Relaxed surfaces of Hf10Ge7 (P-31m)

Miller indices refer to the conventional cell with roughly a = 8.1 Å, c = 5.6 Å. A slab's termination, or an adsorbate's site, needn't be the most stable one. Unless it was free, the lattice is the bulk crystal's, which may come from another functional.

A (0001) slab (14 Ge and 20 Hf atoms), relaxed in r2SCAN with the first 17 atoms held:
34
Lattice="8.0761 0 0 -4.0381 6.9941 0 0 0 24.9436" pbc="T T F"
Ge 0 0 10.32
Hf 4.038 2.331 10.32
Hf 0 4.663 10.32
Ge 4.925 0 11.713
Ge 1.575 2.729 11.713
Ge -2.463 4.265 11.713
Hf 2.125 0 11.803
Hf -1.063 1.841 11.803
Hf 2.975 5.153 11.803
Hf 4.038 2.331 13.141
Hf 0 4.663 13.141
Hf 5.951 0 14.479
Hf 1.063 1.841 14.479
Hf -2.975 5.153 14.479
Ge 3.151 0 14.569
Ge -1.575 2.729 14.569
Ge 2.463 4.265 14.569
Hf 4.038 2.331 7.602
Hf 0 4.663 7.602
Ge 3.103 0 8.71
Ge -1.551 2.687 8.71
Ge 2.487 4.307 8.71
Hf 5.839 0 9.051
Hf 1.118 1.937 9.051
Hf -2.92 5.057 9.051
Ge 0 0 16.016
Hf 4.038 2.331 16.103
Hf 0 4.663 16.103
Hf 2.226 0 17.258
Hf -1.113 1.927 17.258
Hf 2.925 5.067 17.258
Ge 4.993 0 17.381
Ge 1.542 2.67 17.381
Ge -2.496 4.324 17.381

A (0001) slab (28 Ge and 40 Hf atoms), relaxed in r2SCAN:
68
Lattice="8.0761 0 0 0 13.9883 0 0 0 26.2819" pbc="T T F"
Hf 8.029 9.355 7.635
Hf 3.991 11.627 7.635
Ge 2.477 9.659 8.724
Ge 6.515 11.323 8.724
Ge 7.16 7.01 8.757
Ge 3.122 13.972 8.757
Ge 6.507 2.685 8.893
Ge 2.468 4.309 8.893
Hf 1.072 1.916 9.016
Hf 5.11 5.078 9.016
Hf 5.872 0.02 9.065
Hf 1.834 6.974 9.065
Hf 5.162 8.946 9.082
Hf 1.124 12.037 9.082
Hf 4.015 2.319 10.152
Hf 8.053 4.675 10.152
Ge 4.053 6.997 10.322
Hf 0.017 9.343 10.347
Hf 4.055 11.639 10.347
Ge 0.015 13.985 10.322
Ge 4.933 0.01 11.721
Ge 1.56 2.735 11.67
Ge 5.598 4.259 11.67
Ge 0.895 6.984 11.721
Hf 2.161 0 11.82
Hf 6.995 1.864 11.816
Hf 2.957 5.13 11.816
Hf 6.199 6.994 11.82
Ge 5.631 9.72 11.764
Ge 1.593 11.262 11.764
Hf 2.983 8.836 11.877
Hf 7.021 12.147 11.877
Hf 4.019 2.338 13.118
Hf 8.058 4.656 13.118
Hf 0.019 9.332 13.164
Hf 4.057 11.65 13.164
Hf 1.055 1.841 14.405
Hf 5.093 5.153 14.405
Hf 5.915 0 14.462
Ge 6.483 2.726 14.518
Ge 2.445 4.268 14.518
Hf 1.877 6.994 14.462
Hf 5.119 8.858 14.466
Hf 1.081 12.124 14.466
Ge 7.181 7.005 14.561
Ge 2.478 9.729 14.611
Ge 6.516 11.253 14.611
Ge 3.143 13.978 14.561
Hf 4.021 2.349 15.935
Hf 8.059 4.645 15.935
Ge 8.061 0.003 15.96
Ge 4.023 6.991 15.96
Hf 0.023 9.313 16.13
Hf 4.061 11.669 16.13
Hf 6.952 1.952 17.2
Hf 2.914 5.043 17.2
Hf 6.242 7.014 17.216
Hf 2.204 13.968 17.216
Hf 2.966 8.91 17.266
Hf 7.004 12.073 17.266
Ge 5.608 9.679 17.389
Ge 1.57 11.303 17.389
Ge 4.955 0.016 17.525
Ge 0.916 6.978 17.525
Ge 1.561 2.665 17.558
Ge 5.599 4.329 17.558
Hf 4.085 2.361 18.647
Hf 0.047 4.633 18.647

A (2-1-12) slab (35 Ge and 50 Hf atoms), relaxed in r2SCAN:
85
Lattice="9.8511 0 0 0 13.9883 0 0 0 25.5746" pbc="T T F"
Ge 3.567 0 7.436
Ge 6.516 0 7.563
Hf 1.697 1.795 7.917
Ge 5.963 4.334 7.908
Ge 5.963 9.655 7.908
Hf 1.697 12.194 7.917
Hf 7.937 2.306 8.11
Hf 7.937 11.682 8.11
Ge 0.366 4.225 8.218
Hf 3.166 4.664 8.191
Hf 0.927 6.994 8.248
Hf 3.166 9.324 8.191
Ge 0.366 9.763 8.218
Hf 5.675 6.994 8.455
Ge 9.651 0 8.696
Hf 4.915 1.902 8.836
Hf 4.915 12.086 8.836
Hf 8.044 5.147 9.774
Ge 3.264 6.994 9.758
Hf 8.044 8.842 9.774
Hf 7.289 0 10.348
Ge 2.77 2.726 10.288
Ge 2.77 11.262 10.288
Hf 9.754 2.324 10.422
Hf 9.754 11.664 10.422
Hf 2.431 0 10.474
Hf 4.811 4.702 10.535
Ge 9.745 6.994 10.514
Hf 4.811 9.286 10.535
Ge 6.946 2.734 10.743
Ge 6.946 11.254 10.743
Hf 1.639 5.124 11.049
Hf 1.639 8.865 11.049
Ge 6.453 6.994 11.164
Ge 0.022 0 12.079
Hf 4.725 1.839 12.203
Hf 4.725 12.149 12.203
Ge 9.278 4.262 12.458
Ge 9.278 9.726 12.458
Hf 4.042 6.994 12.621
Ge 6.46 0 12.787
Hf 1.535 2.31 12.787
Hf 6.46 4.656 12.787
Hf 6.46 9.332 12.787
Hf 1.535 11.678 12.787
Hf 8.878 6.994 12.954
Ge 3.642 4.262 13.116
Ge 3.642 9.726 13.116
Hf 8.195 1.839 13.372
Hf 8.195 12.149 13.372
Ge 3.047 0 13.495
Ge 6.467 6.994 14.411
Hf 1.43 5.124 14.526
Hf 1.43 8.865 14.526
Ge 5.975 2.734 14.831
Ge 5.975 11.254 14.831
Hf 8.109 4.702 15.039
Hf 8.109 9.286 15.039
Hf 0.639 0 15.101
Ge 3.175 6.994 15.061
Hf 5.632 0 15.227
Hf 3.166 2.324 15.153
Hf 3.166 11.664 15.153
Ge 0.299 2.726 15.287
Ge 0.299 11.262 15.287
Hf 4.876 5.147 15.801
Ge 9.657 6.994 15.816
Hf 4.876 8.842 15.801
Hf 8.006 1.902 16.738
Hf 8.006 12.086 16.738
Ge 3.269 0 16.879
Hf 7.246 6.994 17.12
Hf 2.142 6.994 17.327
Ge 2.703 4.225 17.356
Hf 9.755 4.664 17.383
Hf 9.755 9.324 17.383
Ge 2.703 9.763 17.356
Hf 4.984 2.306 17.465
Hf 4.984 11.682 17.465
Hf 1.373 1.795 17.657
Ge 6.958 4.334 17.666
Ge 6.958 9.655 17.666
Hf 1.373 12.194 17.657
Ge 6.405 0 18.012
Ge 9.353 0 18.139

A (10-10) slab (14 Ge and 20 Hf atoms), relaxed in r2SCAN:
34
Lattice="5.6409 0 0 0 8.0761 0 0 0 27.4516" pbc="T T F"
Ge 1.415 2.394 7.487
Ge 4.226 5.683 7.487
Hf 0 0 7.956
Hf 2.82 0 7.985
Hf 4.191 2.967 8.265
Hf 1.45 5.109 8.265
Ge 0 4.038 10.137
Ge 4.256 0.938 10.234
Ge 1.385 7.138 10.234
Hf 1.487 1.902 10.282
Hf 4.154 6.174 10.282
Hf 4.177 3.003 12.056
Hf 1.464 5.073 12.056
Hf 2.82 0 12.544
Hf 0 0 12.552
Ge 1.408 2.46 12.981
Ge 4.233 5.616 12.981
Ge 4.233 1.578 14.471
Ge 1.408 6.498 14.471
Hf 0 4.038 14.9
Hf 2.82 4.038 14.908
Hf 1.464 1.035 15.395
Hf 4.177 7.041 15.395
Hf 4.154 2.136 17.169
Ge 1.385 3.1 17.217
Ge 4.256 4.976 17.217
Hf 1.487 5.94 17.169
Ge 0 0 17.314
Hf 1.45 1.071 19.187
Hf 4.191 7.005 19.187
Hf 0 4.038 19.496
Hf 2.82 4.038 19.467
Ge 4.226 1.644 19.965
Ge 1.415 6.432 19.965

A (10-11) slab (21 Ge and 30 Hf atoms), relaxed in r2SCAN:
51
Lattice="8.0761 0 0 4.0381 8.9854 0 0 0 27.9447" pbc="T T F"
Hf 11.037 8.532 7.791
Ge 5.524 7.685 8.017
Hf 4.048 5.295 8.203
Ge 3.111 2.655 8.534
Hf 5.847 2.571 8.686
Hf 8.023 8.887 8.731
Ge 8.204 3.593 8.982
Ge 9.648 6.576 8.974
Hf 1.041 1.168 9.611
Hf 6.975 5.859 9.659
Ge 6.507 0.541 10.318
Hf 4.015 7.09 10.382
Hf 2.067 4.442 10.7
Ge 4.909 4.392 10.718
Hf 4.036 1.679 11.08
Ge 6.502 8.324 11.186
Hf 7.077 3.051 11.724
Hf 9.126 7.553 11.652
Ge 1.563 2.295 12.358
Hf 4.036 8.881 12.54
Hf 5.951 6.13 12.823
Ge 3.127 6.195 12.905
Hf 4.025 3.49 13.255
Ge 5.638 1.151 13.374
Hf 2.996 0.474 13.972
Hf 9.118 4.705 13.973
Ge 8.076 7.083 13.972
Ge 6.477 4.029 14.571
Hf 8.089 1.69 14.69
Ge 4.949 7.97 15.04
Hf 10.201 8.035 15.122
Hf 4.04 5.284 15.405
Ge 2.475 2.885 15.586
Hf 5.037 2.129 16.221
Hf 7.026 6.612 16.293
Ge 9.65 5.841 16.759
Hf 8.078 3.501 16.864
Hf 1.971 0.737 17.244
Ge 7.205 0.787 17.227
Ge 5.607 4.639 17.627
Hf 4.062 7.075 17.562
Hf 2.997 4.012 18.334
Hf 9.177 8.306 18.285
Ge 3.911 1.586 18.962
Ge 6.504 7.59 18.971
Hf 8.13 5.278 19.213
Hf 6.267 2.609 19.259
Ge 9.004 2.525 19.411
Hf 4.028 8.87 19.741
Ge 10.629 6.48 19.927
Hf 5.115 5.633 20.154

A (2-1-11) slab (28 Ge and 40 Hf atoms), relaxed in r2SCAN with the first 25 atoms held:
68
Lattice="9.8511 0 0 -0.0804 9.8508 0 0 0 27.794" pbc="T T F"
Hf 6.438 6.49 11.843
Hf 9.748 2.51 12.534
Hf 6.46 3.203 12.535
Hf 3.15 6.486 12.535
Hf 9.713 7.179 12.536
Hf 2.43 9.768 12.534
Hf 7.099 9.771 12.536
Ge 9.69 9.77 12.535
Hf 3.172 3.198 13.227
Ge 4.936 1.101 13.727
Ge 1.061 4.944 13.727
Ge 5.239 5.281 14.067
Hf 8.075 4.831 14.177
Hf 4.765 8.114 14.177
Ge 7.601 7.664 14.287
Ge 7.985 1.993 14.627
Ge 1.928 8.001 14.627
Hf 9.668 9.747 15.126
Hf 3.172 0.584 15.82
Hf 0.558 3.177 15.82
Ge 3.15 3.176 15.819
Hf 5.741 3.174 15.817
Hf 3.127 5.767 15.817
Hf 9.69 6.459 15.819
Hf 6.38 9.743 15.819
Ge 8.329 8.397 7.561
Ge 1.135 1.144 7.65
Hf 8.152 1.197 7.686
Hf 1.131 8.162 7.686
Ge 5.385 1.586 8.117
Ge 1.542 5.398 8.117
Ge 6.478 6.531 8.502
Hf 3.191 3.217 8.61
Hf 9.795 3.207 9.165
Hf 3.127 9.821 9.165
Hf 6.599 3.972 9.303
Hf 3.918 6.631 9.303
Hf 9.068 6.444 9.366
Hf 6.37 9.12 9.366
Hf 9.648 9.727 9.973
Ge 7.684 1.689 10.456
Ge 1.626 7.698 10.456
Ge 1.998 2.014 10.794
Hf 4.81 1.568 10.926
Ge 4.426 4.462 10.934
Hf 1.529 4.823 10.926
Ge 8.538 4.733 11.351
Ge 4.663 8.576 11.351
Hf 6.388 6.441 16.67
Ge 8.159 4.378 17.047
Ge 4.311 8.194 17.047
Ge 8.443 8.512 17.336
Hf 8.128 1.529 17.397
Hf 1.463 8.14 17.397
Ge 1.132 1.141 17.616
Ge 5.269 1.416 17.922
Ge 1.373 5.28 17.922
Hf 3.141 3.167 18.333
Hf 8.95 6.462 19.038
Hf 6.388 9.003 19.038
Hf 9.783 3.214 19.088
Hf 6.433 3.777 19.051
Hf 3.724 6.463 19.051
Hf 3.135 9.809 19.088
Hf 9.596 9.675 19.624
Ge 6.341 6.393 19.718
Ge 7.798 1.636 20.201
Ge 1.572 7.811 20.201

A (10-12) slab (28 Ge and 40 Hf atoms), relaxed in r2SCAN with the first 27 atoms held:
68
Lattice="8.0761 0 0 0 15.0828 0 0 0 25.1924" pbc="T T F"
Hf 1.063 3.262 10.668
Hf 2.975 10.858 10.802
Hf 0 6.434 10.988
Hf 4.038 13.975 10.988
Ge 3.151 1.589 11.44
Hf 5.951 1.555 11.357
Ge 0.887 9.117 11.407
Hf 6.164 9.151 11.49
Hf 4.038 4.272 11.86
Hf 0 11.813 11.86
Hf 1.063 14.931 12.045
Hf 2.975 7.443 12.179
Ge 5.613 6.586 12.428
Ge 6.501 14.141 12.461
Ge 0 2.11 12.732
Ge 1.575 5.161 13.002
Ge 2.463 12.716 13.036
Hf 5.101 11.859 13.284
Hf 7.013 4.371 13.418
Hf 0 7.489 13.603
Hf 4.038 15.03 13.603
Ge 4.925 2.63 14.023
Hf 1.913 10.152 13.973
Hf 2.125 2.664 14.106
Ge 7.189 10.185 14.056
Hf 4.038 5.327 14.475
Hf 0 12.868 14.475
Ge 0.95 13.373 7.643
Ge 1.504 2.908 7.848
Ge 2.577 10.458 7.825
Hf 5.171 9.911 8.265
Hf 0.065 5.189 8.403
Hf 3.791 12.832 8.374
Hf 7.17 1.982 8.511
Ge 7.169 7.989 8.605
Ge 4.914 0.423 8.694
Hf 2.038 0.522 8.949
Hf 1.791 8.104 8.941
Hf 3.984 3.089 9.129
Hf 0.107 10.809 9.087
Hf 5.177 6.312 9.633
Hf 7.068 13.996 9.568
Ge 2.511 5.543 9.77
Ge 4.043 8.569 10.061
Ge 1.582 13.104 10.057
Ge 6.478 4.041 10.3
Ge 5.645 11.685 10.291
Hf 5.086 8.417 14.589
Hf 6.987 0.94 14.737
Ge 1.587 0.165 15.135
Ge 2.419 7.636 15.124
Ge 4.035 10.715 15.381
Ge 6.547 6.213 15.687
Ge 5.572 13.778 15.709
Hf 1.034 5.287 15.804
Hf 2.915 12.987 15.827
Hf 4.076 1.119 16.324
Hf 7.993 8.623 16.297
Hf 6.041 3.629 16.406
Hf 6.278 11.218 16.516
Ge 3.155 3.785 16.772
Hf 0.88 2.249 16.9
Ge 0.914 11.349 16.868
Hf 4.114 6.536 17.046
Hf 8.03 14.121 17.051
Hf 2.888 9.394 17.195
Ge 6.57 1.308 17.595
Ge 5.492 8.835 17.558

A (11-22) slab (35 Ge and 50 Hf atoms), relaxed in r2SCAN:
85
Lattice="9.8511 0 0 0 13.9883 0 0 0 25.516" pbc="T T F"
Ge 9.757 6.994 7.421
Ge 8.219 0 7.653
Hf 3.339 1.812 7.915
Ge 7.647 4.342 7.886
Ge 7.647 9.646 7.886
Hf 3.339 12.177 7.915
Hf 9.583 2.328 8.105
Hf 4.82 4.587 8.109
Hf 4.82 9.402 8.109
Hf 9.583 11.66 8.105
Ge 2.014 4.22 8.305
Hf 7.258 6.994 8.333
Ge 2.014 9.769 8.305
Hf 2.36 6.994 8.377
Ge 1.448 0 8.674
Hf 6.459 1.91 8.677
Hf 6.459 12.078 8.677
Ge 4.866 6.994 9.661
Hf 9.76 5.25 9.844
Hf 9.76 8.738 9.844
Ge 4.393 2.733 10.302
Ge 4.393 11.255 10.302
Hf 1.521 2.318 10.403
Hf 1.521 11.67 10.403
Hf 3.888 0 10.455
Ge 6.494 0 10.456
Hf 9.087 0 10.465
Hf 6.421 4.682 10.487
Hf 6.421 9.306 10.487
Ge 8.543 2.762 10.684
Ge 8.543 11.226 10.684
Hf 3.163 5.152 10.924
Hf 3.163 8.836 10.924
Ge 8.015 6.994 11.085
Ge 1.623 0 12.099
Hf 6.434 1.851 12.279
Hf 6.434 12.137 12.279
Ge 1.039 4.274 12.454
Ge 1.039 9.714 12.454
Hf 0.554 6.994 12.726
Hf 3.15 2.345 12.758
Hf 8.075 4.678 12.758
Ge 3.15 6.994 12.758
Hf 5.745 6.994 12.79
Hf 8.075 9.31 12.758
Hf 3.15 11.644 12.758
Ge 5.26 4.274 13.062
Ge 5.26 9.714 13.062
Hf 9.716 1.851 13.237
Hf 9.716 12.137 13.237
Ge 4.676 0 13.417
Ge 8.136 6.994 14.431
Hf 3.136 5.152 14.592
Hf 3.136 8.836 14.592
Ge 7.608 2.762 14.832
Ge 7.608 11.226 14.832
Hf 9.729 4.682 15.029
Hf 9.729 9.306 15.029
Hf 2.411 0 15.061
Hf 7.063 0 15.051
Ge 9.657 0 15.06
Hf 4.778 2.318 15.113
Hf 4.778 11.67 15.113
Ge 1.906 2.733 15.214
Ge 1.906 11.255 15.214
Hf 6.391 5.25 15.672
Hf 6.391 8.738 15.672
Ge 1.433 6.994 15.855
Ge 4.851 0 16.842
Hf 9.692 1.91 16.839
Hf 9.692 12.078 16.839
Hf 3.939 6.994 17.139
Ge 4.286 4.22 17.211
Hf 8.893 6.994 17.183
Ge 4.286 9.769 17.211
Hf 6.568 2.328 17.411
Hf 1.48 4.587 17.407
Hf 1.48 9.402 17.407
Hf 6.568 11.66 17.411
Hf 2.96 1.812 17.601
Ge 8.503 4.342 17.63
Ge 8.503 9.646 17.63
Hf 2.96 12.177 17.601
Ge 7.931 0 17.863
Ge 6.393 6.994 18.095

A (11-21) slab (28 Ge and 40 Hf atoms), relaxed in r2SCAN with the first 24 atoms held:
68
Lattice="9.8511 0 0 -0.0804 9.8508 0 0 0 27.7524" pbc="T T F"
Hf 1.8 1.815 11.738
Hf 8.341 5.795 12.429
Hf 5.727 8.388 12.429
Hf 5.006 1.736 12.514
Hf 1.695 5.02 12.514
Hf 8.211 0.961 12.599
Hf 0.894 8.219 12.599
Hf 4.901 4.941 13.29
Ge 7.115 3.299 13.685
Ge 3.241 7.142 13.685
Ge 2.897 2.92 14.067
Hf 3.391 0.108 14.156
Ge 0.575 0.579 14.245
Hf 0.08 3.392 14.156
Ge 6.621 6.675 14.156
Ge 6.207 0.201 14.627
Ge 0.15 6.209 14.627
Hf 8.341 8.409 15.022
Hf 5.111 2.539 15.713
Hf 2.497 5.131 15.713
Hf 8.316 1.763 15.798
Hf 1.695 8.331 15.798
Hf 7.515 4.962 15.883
Hf 4.901 7.555 15.883
Ge 9.485 9.563 7.535
Hf 6.957 0.051 7.68
Hf -0.006 6.958 7.68
Ge 6.982 7.039 7.696
Ge 6.577 2.823 8.079
Ge 2.769 6.6 8.079
Ge 1.718 1.732 8.404
Hf 4.929 4.97 8.587
Hf 8.21 4.954 9.098
Hf 4.887 8.25 9.098
Hf 8.943 1.832 9.243
Hf 1.759 8.958 9.243
Hf 4.218 1.603 9.289
Hf 1.568 4.231 9.289
Hf 8.138 8.205 10.062
Ge 6.527 0.515 10.426
Ge 0.462 6.531 10.426
Ge 6.136 6.186 10.79
Ge 0.083 0.084 10.886
Hf 6.631 3.395 10.909
Ge 3.76 3.791 10.913
Hf 3.34 6.659 10.909
Ge 9.453 3.503 11.324
Ge 3.426 9.481 11.324
Hf 1.672 1.685 16.655
Ge 3.864 0.01 16.953
Ge -0.021 3.864 16.953
Ge 9.472 9.55 17.309
Hf 6.683 0.11 17.385
Hf 0.056 6.684 17.385
Ge 7.083 7.141 17.557
Ge 3.377 3.405 17.674
Ge 6.79 2.922 17.906
Ge 2.867 6.813 17.906
Hf 5.171 5.213 17.978
Hf 9.078 1.774 19.008
Hf 1.7 9.092 19.008
Hf 4.512 1.495 19.09
Hf 1.458 4.525 19.09
Hf 8.255 5.009 19.084
Hf 4.941 8.296 19.084
Hf 8.354 8.422 19.6
Ge 6.666 0.408 20.264
Ge 0.354 6.669 20.264

A (3-1-21) slab (35 Ge and 50 Hf atoms), relaxed in r2SCAN:
85
Lattice="9.8511 0 0 3.1497 13.5123 0 0 0 26.3128" pbc="T T F"
Ge 8.05 12.07 7.666
Ge 3.156 13.383 7.691
Hf 6.461 2.96 7.782
Hf 9.949 2.52 8.039
Hf 4.924 7.989 8.064
Ge 7.719 8.027 8.155
Ge 10.861 5.057 8.284
Hf 2.608 0.031 8.396
Hf 3.185 3.33 8.414
Ge 5.227 5.312 8.4
Ge 2.124 8.53 8.432
Hf 10.421 13.501 8.46
Hf 9.756 10.17 8.571
Hf 8.039 5.186 8.712
Hf 3.249 11.07 9.034
Hf 6.444 10.31 9.086
Ge 4.959 1.352 9.292
Hf 9.781 7.152 9.838
Ge 8.086 2.511 9.962
Hf 3.106 6.459 9.992
Hf 8.064 12.263 10.458
Hf 6.413 7.248 10.634
Ge 10.957 11.9 10.555
Hf 9.862 0.575 10.727
Ge 4.353 9.097 10.667
Hf 5.836 3.941 10.804
Hf 10.476 3.934 10.826
Ge 3.232 3.985 10.833
Ge 5.239 12.297 10.774
Ge 8.527 9.505 10.956
Hf 11.369 9.109 11.193
Hf 3.207 1.433 11.405
Hf 6.558 0.771 11.567
Ge 8.25 5.393 11.593
Ge 11.282 6.461 12.241
Hf 3.162 11.092 12.349
Hf 6.439 10.427 12.544
Hf 8.139 2.75 12.81
Ge 1.095 2.311 13.01
Hf 9.72 11.237 13
Ge 7.626 13.1 13.109
Ge 5.295 2.728 13.204
Hf 3.874 7.922 13.161
Ge 6.46 7.914 13.156
Hf 9.046 7.906 13.152
Ge 8.676 0.004 13.303
Hf 3.201 4.59 13.312
Hf 4.782 13.077 13.502
Hf 6.482 5.401 13.768
Hf 9.758 4.735 13.963
Ge 11.49 9.367 14.072
Hf 3.212 1.544 14.746
Ge 4.67 10.435 14.72
Hf 6.564 0.882 14.908
Hf 11.403 6.718 15.12
Ge 4.394 6.323 15.357
Ge 7.681 3.53 15.539
Ge 9.688 11.843 15.48
Hf 7.084 11.886 15.509
Hf 12.295 11.893 15.487
Hf 9.76 1.74 15.586
Ge 8.568 6.73 15.646
Hf 6.508 8.579 15.679
Ge 1.963 3.927 15.758
Hf 4.857 3.565 15.855
Hf 9.815 9.369 16.321
Ge 4.835 13.317 16.351
Hf 3.139 8.676 16.475
Ge 4.812 0.963 17.021
Hf 6.476 5.517 17.227
Hf 9.671 4.757 17.279
Hf 4.881 10.642 17.601
Hf 3.164 5.658 17.742
Hf 2.5 2.326 17.852
Hf 7.162 2.284 17.916
Ge 10.796 7.297 17.881
Ge 7.693 10.516 17.913
Hf 9.736 12.497 17.899
Ge 11.91 10.77 18.029
Ge 5.201 7.8 18.158
Hf 7.996 7.838 18.249
Hf 12.823 13.308 18.274
Hf 6.46 12.867 18.531
Ge 9.764 2.445 18.622
Ge 4.87 3.757 18.647

A (21-31) slab (35 Ge and 50 Hf atoms), relaxed in r2SCAN with the first 30 atoms held:
85
Lattice="9.8511 0 0 -3.1497 13.5123 0 0 0 26.6255" pbc="T T F"
Hf 6.621 1.543 11.146
Hf 1.671 7.48 11.44
Hf -1.535 6.707 11.545
Ge 6.631 11.303 11.601
Ge 0.161 11.871 11.944
Hf 5.006 3.522 12.343
Ge 3.541 12.438 12.287
Hf 1.8 2.749 12.449
Hf 6.701 8.685 12.742
Ge 3.885 8.25 12.943
Hf 9.038 0.234 13.079
Hf 8.211 3.787 13.077
Ge 0.575 5.476 13.061
Hf 4.204 0.439 13.203
Ge -0.334 8.71 13.221
Hf 1.881 10.399 13.205
Ge 6.207 5.936 13.339
Hf 3.391 5.5 13.54
Hf -1.559 11.437 13.833
Hf 5.086 10.664 13.939
Ge 6.551 1.748 13.995
Ge 0.08 2.315 14.338
Ge 3.461 2.882 14.681
Hf 1.776 7.479 14.737
Hf -1.43 6.706 14.843
Hf 3.471 12.642 15.136
Ge 0.655 12.207 15.337
Hf 5.808 4.191 15.473
Hf 4.981 7.744 15.471
Ge 7.196 9.433 15.455
Ge -0.041 4.452 7.577
Hf -1.502 8.914 7.732
Hf 5.356 8.547 7.803
Hf 3.242 0.48 8.058
Ge 0.382 0.507 8.171
Ge 3.967 10.99 8.251
Ge 5.981 0.939 8.417
Hf 2.182 5.716 8.386
Hf 7.525 5.975 8.424
Ge -0.312 11.355 8.467
Hf 8.156 2.596 8.558
Hf 1.659 9.511 8.633
Hf 6.765 11.147 8.746
Hf 4.875 3.541 9.013
Hf 1.738 2.775 9.058
Ge 0.01 7.295 9.268
Ge 3.419 7.811 9.348
Hf 5.048 13.104 9.82
Ge 6.8 8.499 9.99
Hf 1.886 12.323 10.014
Hf 0.088 4.688 10.424
Ge 7.065 4.312 10.537
Ge 3.793 1.527 10.653
Hf -0.697 9.768 10.739
Hf -1.531 13.32 10.66
Ge 2.898 4.746 10.836
Hf 5.123 6.425 10.77
Hf 4.28 9.942 10.824
Ge -0.399 1.958 10.949
Hf 0.941 4.411 15.547
Hf 1.777 0.863 15.614
Ge 6.307 12.67 15.62
Ge 3.033 9.87 15.748
Hf 0.146 9.482 15.845
Hf 8.208 1.858 16.268
Ge 3.281 5.692 16.319
Hf 5.036 1.067 16.471
Ge 6.686 6.297 16.875
Ge 0.218 6.867 17.032
Hf -1.466 11.418 17.209
Hf 5.226 10.66 17.265
Hf 3.329 3.025 17.541
Hf 8.448 4.652 17.685
Hf 1.914 11.588 17.739
Ge 0.562 2.8 17.793
Hf 2.549 8.205 17.833
Hf 7.797 8.418 17.922
Ge 4.095 13.262 17.864
Ge 6.137 3.164 18.041
Ge 2.995 0.181 18.134
Hf 0.156 0.178 18.224
Hf 4.779 5.645 18.494
Hf 1.716 5.221 18.57
Ge 5.12 8.352 18.623
Ge 0.222 9.739 18.665

A (20-21) slab (28 Ge and 40 Hf atoms), relaxed in r2SCAN:
68
Lattice="8.0761 0 0 4.0381 13.274 0 0 0 26.6901" pbc="T T F"
Ge 6.352 2.416 7.754
Hf 3.789 3.246 8.036
Ge 8.32 9.38 8.09
Hf 6.916 5.095 8.322
Ge 3.097 8.375 8.277
Hf 5.808 8.449 8.35
Hf 11.996 13.057 8.477
Hf 7.248 11.713 8.615
Ge 2.396 1.038 8.688
Ge 1.503 4.697 8.849
Hf 4.029 5.955 9.28
Hf 5.111 0.779 9.587
Hf 9.118 7.383 9.748
Ge 4.905 10.77 9.675
Hf 10.166 10.798 9.669
Hf 8.204 2.339 9.779
Ge 5.586 3.67 10.242
Ge 6.495 6.957 10.469
Hf 4.053 8.325 10.941
Hf 2.946 3.354 11.006
Hf 7.062 9.832 11.124
Hf 5.967 13.092 11.159
Ge 11.237 13.216 11.151
Hf 8.047 4.723 11.338
Ge 2.466 6.144 11.792
Ge 4.018 1.156 11.886
Ge 9.644 9.328 11.929
Hf 4.009 10.767 12.371
Hf 5.092 5.556 12.462
Ge 0.892 2.285 12.568
Hf 9.104 12.151 12.598
Hf 6.177 2.396 12.651
Hf 8.045 7.119 12.849
Ge 5.63 8.611 13.247
Ge 6.484 11.675 13.444
Hf 4.069 13.167 13.841
Hf 1.899 4.616 14.039
Ge 7.184 4.728 14.122
Hf 3.01 8.136 14.092
Hf 2.985 1.456 14.228
Hf 8.106 9.52 14.319
Ge 4.058 5.857 14.804
Ge 10.546 10.959 14.761
Ge 5.61 0.868 14.898
Hf 8.105 2.29 15.352
Ge 8.953 7.07 15.539
Hf 6.148 7.194 15.531
Hf 5.052 10.455 15.566
Hf 5.13 3.659 15.684
Hf 8.061 11.962 15.749
Ge 1.581 0.055 16.221
Ge 2.491 3.343 16.448
Hf 7.948 4.673 16.911
Hf 11.072 12.903 16.942
Ge 7.209 9.517 17.015
Hf 10.024 9.488 17.021
Hf 2.965 6.233 17.103
Hf 4.047 1.058 17.41
Ge 6.573 2.316 17.841
Ge 5.68 5.975 18.002
Hf 4.866 8.574 18.075
Hf 8.195 7.23 18.213
Hf 6.306 11.837 18.34
Hf 1.16 1.918 18.368
Ge 9.017 11.912 18.413
Ge 3.794 10.906 18.6
Hf 4.287 3.766 18.654
Ge 1.724 4.597 18.936
